Relaxed surfaces of VN12Ca6Ti5 (Pmm2)

Miller indices refer to the conventional cell with roughly a = 3.6 Å, b = 3.9 Å, c = 22.4 Å. A slab's termination, or an adsorbate's site, needn't be the most stable one. Unless it was free, the lattice is the bulk crystal's, which may come from another functional.

A (001) slab (12 Ca, 24 N, 10 Ti and 2 V atoms), relaxed in r2SCAN with the first 24 atoms held:
48
Lattice="5.3237 0 0 -0.4485 5.3048 0 0 0 35.1188" pbc="T T F"
N 0 0 12.607
N 2.438 2.652 12.607
Ca 2.662 0 12.721
Ca -0.224 2.652 12.721
Ca 0 0 14.985
Ca 2.438 2.652 14.985
N 2.662 0 15.081
N -0.224 2.652 15.081
Ti 2.662 0 16.919
Ti -0.224 2.652 16.919
N 1.219 1.326 17.398
N 3.656 3.979 17.398
N 3.881 1.326 17.829
N 0.995 3.979 17.829
Ti 0 0 18.31
Ti 2.438 2.652 18.31
N 0 0 20.147
N 2.438 2.652 20.147
Ca 2.662 0 20.248
Ca -0.224 2.652 20.248
Ca 0 0 22.504
Ca 2.438 2.652 22.504
N 2.662 0 22.625
N -0.224 2.652 22.625
Ca 0 0 7.47
Ca 2.438 2.652 7.47
N 2.662 0 7.551
N -0.224 2.652 7.551
Ti 2.662 0 9.375
Ti -0.224 2.652 9.375
N 1.219 1.326 9.849
N 3.656 3.979 9.849
N 3.881 1.326 10.296
N 0.995 3.979 10.296
Ti 0 0 10.773
Ti 2.438 2.652 10.773
Ti 2.662 0 24.459
Ti -0.224 2.652 24.459
N 1.219 1.326 24.966
N 3.656 3.979 24.966
N 3.881 1.326 25.413
N 0.995 3.979 25.413
V 0 0 25.837
V 2.438 2.652 25.837
Ca 2.662 0 27.514
Ca -0.224 2.652 27.514
N 0 0 27.571
N 2.438 2.652 27.571

A (001) slab (12 Ca, 24 N, 10 Ti and 2 V atoms), relaxed in r2SCAN with the first 24 atoms held:
48
Lattice="5.3237 0 0 -0.4485 5.3048 0 0 0 35.1908" pbc="T T F"
N 0 0 12.672
N 2.438 2.652 12.672
Ca 2.662 0 12.773
Ca -0.224 2.652 12.773
Ca 0 0 15.029
Ca 2.438 2.652 15.029
N 2.662 0 15.15
N -0.224 2.652 15.15
Ti 2.662 0 16.989
Ti -0.224 2.652 16.989
N 1.219 1.326 17.488
N 3.656 3.979 17.488
N 3.881 1.326 17.912
N 0.995 3.979 17.912
V 0 0 18.343
V 2.438 2.652 18.343
N 0 0 20.079
Ca 2.662 0 20.134
Ca -0.224 2.652 20.134
N 2.438 2.652 20.079
Ca 0 0 22.47
N 2.662 0 22.498
N -0.224 2.652 22.498
Ca 2.438 2.652 22.47
Ca 0 0 7.533
Ca 2.438 2.652 7.533
N 2.662 0 7.614
N -0.224 2.652 7.614
Ti 2.662 0 9.439
Ti -0.224 2.652 9.439
N 1.219 1.326 9.914
N 3.656 3.979 9.914
N 3.881 1.326 10.36
N 0.995 3.979 10.36
Ti 0 0 10.835
Ti 2.438 2.652 10.835
Ti 2.662 0 24.345
Ti -0.224 2.652 24.345
N 1.219 1.326 24.802
N 3.656 3.979 24.802
N 3.881 1.326 25.259
N 0.995 3.979 25.259
Ti 0 0 25.733
Ti 2.438 2.652 25.733
N 0 0 27.559
Ca 2.662 0 27.644
Ca -0.224 2.652 27.644
N 2.438 2.652 27.559

A (010) slab (36 Ca, 72 N, 30 Ti and 6 V atoms), relaxed in r2SCAN with the first 48 atoms held:
144
Lattice="7.2047 0 0 0 22.4346 0 0 0 24.8195" pbc="T T F"
N 0 0.269 11.43
N 3.602 0.269 11.43
Ca 1.801 2.492 11.43
Ca 5.404 2.492 11.43
N 1.801 4.856 11.43
N 5.404 4.856 11.43
Ti 1.801 6.705 11.43
Ti 5.404 6.705 11.43
N 0 7.604 11.43
N 3.602 7.604 11.43
Ca 1.801 10.038 11.43
Ca 5.404 10.038 11.43
N 1.801 12.398 11.43
N 5.404 12.398 11.43
Ti 1.801 14.236 11.43
Ti 5.404 14.236 11.43
N 0 15.147 11.43
N 3.602 15.147 11.43
Ca 1.801 17.565 11.43
Ca 5.404 17.565 11.43
N 1.801 19.942 11.43
N 5.404 19.942 11.43
Ti 1.801 21.782 11.43
Ti 5.404 21.782 11.43
V 0 0.7 13.39
V 3.602 0.7 13.39
N 0 2.437 13.39
N 3.602 2.437 13.39
Ca 0 4.827 13.39
Ca 3.602 4.827 13.39
N 1.801 7.164 13.39
N 5.404 7.164 13.39
Ti 0 8.091 13.39
Ti 3.602 8.091 13.39
N 0 9.924 13.39
N 3.602 9.924 13.39
Ca 0 12.302 13.39
Ca 3.602 12.302 13.39
N 1.801 14.716 13.39
N 5.404 14.716 13.39
Ti 0 15.627 13.39
Ti 3.602 15.627 13.39
N 0 17.464 13.39
N 3.602 17.464 13.39
Ca 0 19.821 13.39
Ca 3.602 19.821 13.39
N 1.801 22.28 13.39
N 5.404 22.28 13.39
N 0 0.212 7.406
N 3.602 0.212 7.406
N 0 7.502 7.42
N 3.602 7.502 7.42
N 0 15.055 7.428
N 3.602 15.055 7.428
Ti 1.801 6.59 7.559
Ti 5.404 6.59 7.559
Ti 1.801 14.138 7.566
Ti 5.404 14.138 7.566
Ti 1.801 21.711 7.59
Ti 5.404 21.711 7.59
Ca 1.801 2.508 7.727
Ca 5.404 2.508 7.727
N 1.801 4.8 7.839
N 5.404 4.8 7.839
Ca 1.801 10.072 7.796
Ca 5.404 10.072 7.796
N 1.801 12.355 7.849
N 5.404 12.355 7.849
Ca 1.801 17.629 7.796
Ca 5.404 17.629 7.796
N 1.801 19.918 7.86
N 5.404 19.918 7.86
V 0 0.667 9.43
V 3.602 0.667 9.43
N 1.801 7.156 9.44
N 5.404 7.156 9.44
Ti 0 8.034 9.409
Ti 3.602 8.034 9.409
N 0 9.888 9.437
N 3.602 9.888 9.437
N 1.801 14.71 9.445
N 5.404 14.71 9.445
Ti 0 15.58 9.408
Ti 3.602 15.58 9.408
N 0 17.436 9.44
N 3.602 17.436 9.44
N 0 2.407 9.464
N 3.602 2.407 9.464
Ca 0 4.817 9.485
Ca 3.602 4.817 9.485
Ca 0 12.319 9.495
Ca 3.602 12.319 9.495
Ca 0 19.851 9.495
Ca 3.602 19.851 9.495
N 1.801 22.275 9.454
N 5.404 22.275 9.454
N 0 0.358 15.346
N 3.602 0.358 15.346
Ca 1.801 2.521 15.328
Ca 5.404 2.521 15.328
Ca 1.801 10.021 15.32
Ca 5.404 10.021 15.32
Ca 1.801 17.543 15.314
Ca 5.404 17.543 15.314
N 1.801 4.9 15.387
N 5.404 4.9 15.387
Ti 1.801 6.767 15.396
Ti 5.404 6.767 15.396
N 0 7.613 15.383
N 3.602 7.613 15.383
N 1.801 12.432 15.385
N 5.404 12.432 15.385
Ti 1.801 14.288 15.403
Ti 5.404 14.288 15.403
N 0 15.154 15.377
N 3.602 15.154 15.377
N 1.801 20.013 15.403
N 5.404 20.013 15.403
Ti 1.801 21.869 15.373
Ti 5.404 21.869 15.373
N 0 2.498 17.036
N 3.602 2.497 17.036
Ca 0 4.844 17.04
Ca 3.602 4.844 17.04
N 0 9.967 16.977
N 3.602 9.967 16.977
Ca 0 12.262 17.025
Ca 3.602 12.262 17.025
N 0 17.515 16.959
N 3.602 17.515 16.959
Ca 0 19.772 17.024
Ca 3.602 19.772 17.024
V 0 0.793 17.154
V 3.602 0.793 17.154
Ti 0 15.727 17.25
Ti 3.602 15.727 17.25
Ti 0 8.189 17.261
Ti 3.602 8.189 17.261
N 1.801 0.061 17.41
N 5.404 0.061 17.41
N 1.801 7.246 17.409
N 5.404 7.246 17.409
N 1.801 14.815 17.397
N 5.404 14.815 17.397

A (013) slab (36 Ca, 72 N, 30 Ti and 6 V atoms), relaxed in r2SCAN with the first 48 atoms held:
144
Lattice="7.2047 0 0 -3.6024 25.3297 0 0 0 24.801" pbc="T T F"
Ca 1.801 1.297 10.982
Ca 5.404 1.297 10.982
Ca 1.801 9.801 11.014
Ca 5.404 9.801 11.014
Ca -1.801 18.287 11.036
Ca 1.801 18.287 11.036
N 1.801 6.345 11.415
N 5.404 6.345 11.415
N -1.801 14.853 11.449
N 1.801 14.853 11.449
N -1.801 23.373 11.489
N 1.801 23.373 11.489
Ti 0 7.166 11.845
Ti 3.602 7.166 11.845
Ti 0 15.661 11.872
Ti 3.602 15.661 11.872
V 0 24.13 11.886
V 3.602 24.13 11.886
N 1.801 3.391 12.079
N 5.404 3.391 12.079
N 1.801 11.891 12.109
N 5.404 11.891 12.109
N -1.801 20.393 12.14
N 1.801 20.393 12.14
N 0 0.338 12.692
N 3.602 0.338 12.692
N 0 8.79 12.696
N 3.602 8.79 12.696
N 0 17.288 12.725
N 3.602 17.288 12.725
Ti 1.801 5.029 12.938
Ti 5.404 5.029 12.938
Ti -1.801 13.519 12.962
Ti 1.801 13.519 12.962
Ti -1.801 22.022 12.994
Ti 1.801 22.022 12.994
N 0 5.825 13.355
N 3.602 5.825 13.355
N 0 14.325 13.385
N 3.602 14.325 13.385
N 0 22.838 13.422
N 3.602 22.838 13.422
Ca 0 2.456 13.802
Ca 3.602 2.456 13.802
Ca 0 10.896 13.8
Ca 3.602 10.896 13.8
Ca 0 19.375 13.819
Ca 3.602 19.375 13.819
Ca 1.801 2.926 7.92
Ca 5.404 2.926 7.92
N 1.801 8.416 7.877
N 5.404 8.416 7.877
N -1.801 16.934 7.902
N 1.801 16.934 7.902
N 1.801 0.192 8.007
N 5.404 0.192 8.007
Ca 1.801 11.457 8.004
Ca 5.404 11.457 8.004
Ca -1.801 19.996 8.035
Ca 1.801 19.996 8.035
Ti 0 8.837 8.424
Ti 3.602 8.837 8.424
Ti 0 17.357 8.446
Ti 3.602 17.357 8.446
V 0 0.484 8.524
V 3.602 0.485 8.524
N 1.801 4.989 8.907
N 5.404 4.989 8.907
N -1.801 13.511 8.947
N 1.801 13.511 8.947
N -1.801 22.066 8.981
N 1.801 22.066 8.981
N 0 2.116 9.232
N 3.602 2.116 9.232
N 0 10.58 9.207
N 3.602 10.58 9.207
N 0 19.106 9.221
N 3.602 19.106 9.221
Ti 1.801 6.723 9.374
Ti 5.404 6.723 9.374
Ti -1.801 15.238 9.412
Ti 1.801 15.238 9.412
Ti -1.801 23.78 9.495
Ti 1.801 23.78 9.495
N 0 7.557 9.827
N 3.602 7.557 9.827
N 0 16.083 9.856
N 3.602 16.083 9.856
N 0 24.692 9.982
N 3.602 24.692 9.982
Ca 0 4.272 10.393
Ca 3.602 4.272 10.393
Ca 0 12.743 10.42
Ca 3.602 12.743 10.42
Ca 0 21.238 10.457
Ca 3.602 21.238 10.457
Ca 1.801 7.983 14.38
Ca 5.404 7.983 14.38
Ca -1.801 16.47 14.425
Ca 1.801 16.47 14.425
Ca -1.801 24.759 14.41
Ca 1.801 24.759 14.41
N 1.801 4.634 14.993
N 5.404 4.634 14.993
N -1.801 13.137 14.992
N 1.801 13.137 14.992
N -1.801 21.63 14.985
N 1.801 21.63 14.985
Ti 0 5.492 15.359
Ti 3.602 5.492 15.359
Ti 0 13.979 15.416
Ti 3.602 13.979 15.416
V 0 22.392 15.44
V 3.602 22.392 15.44
N 1.801 1.59 15.53
N 5.403 1.59 15.53
N 1.801 10.107 15.576
N 5.403 10.107 15.576
N -1.801 18.632 15.606
N 1.801 18.632 15.606
N 0 7.198 15.848
N 3.602 7.198 15.848
N 0 15.698 15.886
N 3.602 15.698 15.886
N 0 24.013 15.957
N 3.602 24.013 15.957
Ti 1.801 3.312 16.368
Ti 5.404 3.312 16.368
Ti 1.801 11.845 16.38
Ti 5.403 11.845 16.38
Ti -1.801 20.389 16.406
Ti 1.801 20.389 16.406
Ca 0 0.847 16.821
Ca 3.602 0.847 16.821
Ca 0 9.273 16.802
Ca 3.602 9.272 16.802
Ca 0 17.791 16.828
Ca 3.602 17.791 16.828
N 0 3.521 16.99
N 3.602 3.522 16.99
N 0 12.201 16.951
N 3.602 12.202 16.951
N 0 20.759 16.963
N 3.602 20.76 16.963
